Relaxed structures: C2/m As2Te3(001) on R-3m SmSI(0001)

3 cells of As2Te3(001) on 5 of SmSI(0001), with [1-10] along [10-10]; the film is strained by +5.0% and −3.1% in the plane and +0.3% along its normal. The learned potential PET-MAD placed the film on the substrate, for up to three pairs of terminations. DFT then relaxed up to 6 Å on each side of the interface, with the rest of the substrate held and the rest of the film rigid, and the same atoms of each slab alone.

The interface (36 As, 20 I, 20 S, 20 Sm and 54 Te atoms), relaxed in r2SCAN+rVV10:
150
Lattice="0 7.8925 0 -11.3918 -3.9462 0 0 0 64" pbc="T T F"
I -9.114 0.001 7.117
I -4.557 0.001 7.117
I 0 0.001 7.117
I -6.835 3.947 7.117
I -2.279 3.947 7.117
Sm -6.836 -1.315 9.06
Sm -9.114 2.631 9.06
Sm -4.558 2.631 9.06
Sm -0.001 2.631 9.06
Sm -2.28 6.577 9.06
S -9.113 -2.63 9.778
S -6.834 1.316 9.778
S -2.277 1.316 9.778
S -4.556 5.262 9.778
S 0.001 5.262 9.778
S -6.835 -1.315 11.787
S -9.113 2.631 11.787
S -4.557 2.631 11.787
S 0 2.631 11.787
S -2.278 6.577 11.787
Sm -9.113 -2.631 12.549
Sm -6.835 1.315 12.549
Sm -2.278 1.315 12.549
Sm -4.557 5.262 12.549
Sm 0 5.262 12.549
I -9.113 0 14.552
I -4.557 0 14.552
I 0 0 14.552
I -6.835 3.946 14.552
I -2.278 3.946 14.552
I -6.835 -1.315 17.867
I -9.113 2.631 17.867
I -4.557 2.631 17.867
I 0 2.631 17.867
I -2.278 6.577 17.867
Sm -9.113 -2.631 19.87
Sm -6.835 1.315 19.87
Sm -2.278 1.315 19.87
Sm -4.557 5.262 19.87
Sm 0 5.262 19.87
S -9.113 0 20.631
S -4.557 0 20.631
S 0 0 20.631
S -6.835 3.946 20.631
S -2.278 3.946 20.631
S -9.101 -2.629 22.69
S -6.843 1.308 22.696
S -2.272 1.316 22.688
S -4.558 5.254 22.693
S -0.002 5.263 22.694
Sm -11.377 -3.941 23.439
Sm -4.556 0.003 23.436
Sm -2.279 3.939 23.447
Sm -9.123 0.001 23.45
Sm -6.83 3.931 23.45
I -11.376 -1.315 25.448
I -6.83 -1.35 25.424
I -2.289 6.605 25.39
I -4.546 2.605 25.464
I -9.123 2.651 25.464
As -4.546 -1.217 28.326
As -8.389 0.108 28.348
As -0.711 5.317 28.36
Te -9.134 -2.232 29.189
Te -1.552 3.015 29.222
Te -5.342 4.361 29.187
Te -6.11 0.465 29.756
Te -2.278 7.014 29.759
Te -9.898 1.757 29.856
As -6.91 -2.104 31.128
As -3.115 4.462 31.128
As -10.71 -0.81 31.151
Te -0.082 0.798 32.323
Te -3.879 2.128 32.304
Te -7.667 3.453 32.303
Te -8.482 -0.426 32.838
Te -0.891 4.832 32.837
Te -4.687 6.157 32.839
As -9.224 -2.799 34.003
As -1.629 2.463 34.003
As -5.427 3.778 34.003
Te -2.411 -0.056 35.46
Te -6.208 1.259 35.46
Te -10.005 2.575 35.46
Te -10.838 -1.298 35.938
Te -3.244 3.963 35.938
Te -7.041 5.279 35.938
As -0.167 0.321 36.961
As -3.964 1.636 36.961
As -7.761 2.952 36.961
As -8.562 -0.64 38.226
As -0.967 4.622 38.226
As -4.764 5.938 38.226
Te -9.283 -2.958 39.264
Te -1.688 2.303 39.264
Te -5.486 3.619 39.264
Te -6.316 -0.247 39.715
Te -10.114 1.068 39.715
Te -2.519 6.33 39.715
As -10.884 -1.438 41.192
As -3.29 3.824 41.192
As -7.087 5.14 41.192
Te -0.248 0.084 42.283
Te -4.045 1.399 42.283
Te -7.842 2.715 42.283
Te -8.681 -1.173 42.936
Te -1.087 4.088 42.936
Te -4.884 5.404 42.936
As -1.839 1.663 44.018
As -5.636 2.979 44.018
As -9.434 4.294 44.018
Te -2.621 -0.856 45.476
Te -6.418 0.46 45.476
Te -10.215 1.775 45.476
Te -11.048 -2.098 45.954
Te -3.453 3.164 45.954
Te -7.251 4.479 45.954
As -4.174 0.837 46.976
As -7.971 2.152 46.976
As -0.377 7.414 46.976
As -8.771 -1.439 48.242
As -1.177 3.823 48.242
As -4.974 5.138 48.242
Te -1.898 1.504 49.279
Te -5.695 2.819 49.279
Te -9.493 4.135 49.279
Te -6.526 -1.047 49.731
Te -10.324 0.269 49.731
Te -2.729 5.53 49.731
As -11.094 -2.237 51.208
As -3.499 3.025 51.208
As -7.297 4.34 51.208
Te -4.229 0.615 52.331
Te -8.026 1.931 52.331
Te -0.432 7.192 52.331
Te -8.865 -1.939 52.944
Te -1.271 3.322 52.944
Te -5.068 4.638 52.944
As -2.017 0.946 54.068
As -5.814 2.262 54.068
As -9.612 3.577 54.068
Te -6.611 -0.316 55.516
Te -10.409 1 55.516
Te -2.814 6.261 55.516
Te -11.189 -2.872 56.011
Te -3.595 2.389 56.011
Te -7.392 3.705 56.011
As -4.36 0.083 56.924
As -8.158 1.398 56.924
As -0.563 6.66 56.924

The strained slab of C2/m As2Te3(001) alone (36 As and 54 Te atoms), relaxed in r2SCAN+rVV10:
90
Lattice="0 7.8925 0 -11.3918 -3.9462 0 0 0 43.2" pbc="T T F"
As -4.551 -1.262 7.306
As -8.349 0.054 7.306
As -0.754 5.315 7.306
Te -9.115 -2.258 8.196
Te -1.52 3.004 8.195
Te -5.318 4.319 8.196
Te -6.097 0.417 8.753
Te -9.894 1.733 8.753
Te -2.3 6.995 8.753
As -6.906 -2.139 10.134
As -10.703 -0.824 10.134
As -3.108 4.437 10.134
Te -0.069 0.777 11.293
Te -3.866 2.092 11.293
Te -7.663 3.407 11.293
Te -8.465 -0.472 11.845
Te -0.871 4.789 11.845
Te -4.668 6.105 11.845
As -9.211 -2.856 12.999
As -1.617 2.406 12.999
As -5.414 3.721 12.999
Te -2.398 -0.113 14.456
Te -6.196 1.202 14.456
Te -9.993 2.518 14.456
Te -10.825 -1.355 14.934
Te -3.231 3.907 14.934
Te -7.028 5.222 14.934
As -0.154 0.264 15.957
As -3.951 1.58 15.957
As -7.749 2.895 15.957
As -8.549 -0.696 17.222
As -0.954 4.566 17.222
As -4.752 5.881 17.222
Te -9.27 -3.015 18.26
Te -1.676 2.247 18.26
Te -5.473 3.562 18.26
Te -6.304 -0.304 18.711
Te -10.101 1.011 18.711
Te -2.507 6.273 18.711
As -10.871 -1.494 20.189
As -3.277 3.767 20.189
As -7.074 5.083 20.189
Te -0.235 0.027 21.279
Te -4.032 1.343 21.279
Te -7.83 2.658 21.279
Te -8.669 -1.23 21.932
Te -1.074 4.031 21.932
Te -4.872 5.347 21.932
As -1.827 1.606 23.014
As -5.624 2.922 23.014
As -9.421 4.237 23.014
Te -6.405 0.403 24.472
Te -10.203 1.718 24.472
Te -2.608 6.98 24.472
Te -11.035 -2.155 24.95
Te -3.441 3.107 24.95
Te -7.238 4.422 24.95
As -4.161 0.78 25.972
As -7.958 2.095 25.972
As -0.364 7.357 25.972
As -8.759 -1.496 27.238
As -1.164 3.766 27.238
As -4.962 5.081 27.238
Te -1.885 1.447 28.275
Te -5.683 2.763 28.275
Te -9.48 4.078 28.275
Te -6.514 -1.104 28.727
Te -10.311 0.212 28.727
Te -2.716 5.473 28.727
As -11.081 -2.294 30.204
As -3.487 2.968 30.204
As -7.284 4.283 30.204
Te -4.216 0.559 31.327
Te -8.014 1.874 31.327
Te -0.419 7.136 31.327
Te -8.853 -1.996 31.94
Te -1.258 3.266 31.94
Te -5.055 4.581 31.94
As -2.005 0.89 33.064
As -5.802 2.205 33.064
As -9.599 3.52 33.064
Te -6.599 -0.372 34.512
Te -10.396 0.943 34.512
Te -2.801 6.205 34.512
Te -11.177 -2.929 35.008
Te -3.582 2.333 35.008
Te -7.379 3.648 35.008
As -4.348 0.026 35.92
As -8.145 1.342 35.92
As -0.55 6.603 35.92
